Relaxed structures: Fm-3m Al(100) on Fm-3m CaS(100)

2 cells of Al(100) on 1 of CaS(100), with [010] along [011]; the film is strained by +1.0% and +1.0% in the plane and −1.0% along its normal. The learned potential PET-MAD placed the film on the substrate, for up to three pairs of terminations. DFT then relaxed up to 6 Å on each side of the interface, with the rest of the substrate held and the rest of the film rigid, and the same atoms of each slab alone.

The interface (Al12Ca7S7), relaxed in r2SCAN+rVV10:
26
Lattice="4.0193 0 0 0 4.0193 0 0 0 43.2" pbc="T T F"
S 2.013 2.008 6.624
Ca 0.003 4.017 6.705
Ca 2.012 2.009 9.464
S 0.001 4.019 9.498
Ca 0 0 12.321
S 2.01 2.01 12.321
S 0 0 15.163
Ca 2.01 2.01 15.163
Ca 0 0 18.005
S 2.01 2.01 18.005
Ca 2.014 2.008 20.826
S 0.004 4.018 20.832
Ca 0.007 4.017 23.647
S 2.018 2.007 23.66
Al 2.046 1.999 26.384
Al 0.037 4.008 26.792
Al 0.042 1.998 28.643
Al 2.05 4.007 28.643
Al 2.052 1.997 30.618
Al 0.042 4.007 30.667
Al 0.044 1.997 32.727
Al 2.054 4.006 32.727
Al 2.054 1.996 34.724
Al 0.045 4.005 34.724
Al 0.046 1.994 36.737
Al 2.055 4.004 36.737

The strained slab of Fm-3m Al(100) alone (Al12), relaxed in r2SCAN+rVV10:
12
Lattice="4.0193 0 0 0 4.0193 0 0 0 23.04" pbc="T T F"
Al 2.067 1.99 6.44
Al 0.058 4 6.44
Al 0.057 1.991 8.44
Al 2.067 4 8.44
Al 2.067 1.991 10.431
Al 0.057 4 10.431
Al 0.057 1.991 12.521
Al 2.067 4 12.521
Al 2.067 1.99 14.518
Al 0.058 3.999 14.518
Al 0.059 1.988 16.531
Al 2.068 3.998 16.531
